Relaxed structures: Ta11Cr

Hydrostatic pressure was applied to Ta11Cr. The atoms and the lattice relaxed at each pressure.

Ta11Cr (Cmmm), at 4 GPa, relaxed in r2SCAN (VASP):
{"group": "Cmmm", "cell": {"a": 4.603, "b": 13.784, "c": 6.523}, "sites": [["Cr", "2d", 0, 0, 0.5], ["Ta", "2a", 0, 0, 0], ["Ta", "4i", 0, 0.3325, 0], ["Ta", "4j", 0, 0.3312, 0.5], ["Ta", "4l", 0, 0.5, 0.2611], ["Ta", "8n", 0, 0.1606, 0.2559]]}

Ta11Cr (Cmmm), at 4 GPa, relaxed in PBEsol (GPAW):
{"group": "Cmmm", "cell": {"a": 4.567, "b": 13.697, "c": 6.482}, "sites": [["Cr", "2d", 0, 0, 0.5], ["Ta", "2a", 0, 0, 0], ["Ta", "4i", 0, 0.3325, 0], ["Ta", "4j", 0, 0.3321, 0.5], ["Ta", "4l", 0, 0.5, 0.2598], ["Ta", "8n", 0, 0.1616, 0.2554]]}

Ta11Cr (Cmmm), at 8 GPa, relaxed in r2SCAN (VASP):
{"group": "Cmmm", "cell": {"a": 4.573, "b": 13.703, "c": 6.489}, "sites": [["Cr", "2d", 0, 0, 0.5], ["Ta", "2a", 0, 0, 0], ["Ta", "4i", 0, 0.3324, 0], ["Ta", "4j", 0, 0.3313, 0.5], ["Ta", "4l", 0, 0.5, 0.261], ["Ta", "8n", 0, 0.1608, 0.2558]]}

Ta11Cr (Cmmm), at 8 GPa, relaxed in PBEsol (GPAW):
{"group": "Cmmm", "cell": {"a": 4.539, "b": 13.625, "c": 6.443}, "sites": [["Cr", "2d", 0, 0, 0.5], ["Ta", "2a", 0, 0, 0], ["Ta", "4i", 0, 0.3325, 0], ["Ta", "4j", 0, 0.3322, 0.5], ["Ta", "4l", 0, 0.5, 0.2598], ["Ta", "8n", 0, 0.1616, 0.2553]]}

Ta11Cr (Cmmm), at 12 GPa, relaxed in r2SCAN (VASP):
{"group": "Cmmm", "cell": {"a": 4.546, "b": 13.63, "c": 6.456}, "sites": [["Cr", "2d", 0, 0, 0.5], ["Ta", "2a", 0, 0, 0], ["Ta", "4i", 0, 0.3323, 0], ["Ta", "4j", 0, 0.3315, 0.5], ["Ta", "4l", 0, 0.5, 0.2608], ["Ta", "8n", 0, 0.1609, 0.2558]]}

Ta11Cr (Cmmm), at 12 GPa, relaxed in PBEsol (GPAW):
{"group": "Cmmm", "cell": {"a": 4.514, "b": 13.557, "c": 6.407}, "sites": [["Cr", "2d", 0, 0, 0.5], ["Ta", "2a", 0, 0, 0], ["Ta", "4i", 0, 0.3324, 0], ["Ta", "4j", 0, 0.3323, 0.5], ["Ta", "4l", 0, 0.5, 0.2596], ["Ta", "8n", 0, 0.1617, 0.2553]]}

Ta11Cr (Cmmm), at 16 GPa, relaxed in r2SCAN (VASP):
{"group": "Cmmm", "cell": {"a": 4.521, "b": 13.563, "c": 6.422}, "sites": [["Cr", "2d", 0, 0, 0.5], ["Ta", "2a", 0, 0, 0], ["Ta", "4i", 0, 0.3322, 0], ["Ta", "4j", 0, 0.3316, 0.5], ["Ta", "4l", 0, 0.5, 0.2608], ["Ta", "8n", 0, 0.161, 0.2557]]}

Ta11Cr (Cmmm), at 16 GPa, relaxed in PBEsol (GPAW):
{"group": "Cmmm", "cell": {"a": 4.491, "b": 13.489, "c": 6.373}, "sites": [["Cr", "2d", 0, 0, 0.5], ["Ta", "2a", 0, 0, 0], ["Ta", "4i", 0, 0.3323, 0], ["Ta", "4j", 0, 0.3324, 0.5], ["Ta", "4l", 0, 0.5, 0.2595], ["Ta", "8n", 0, 0.1618, 0.2553]]}
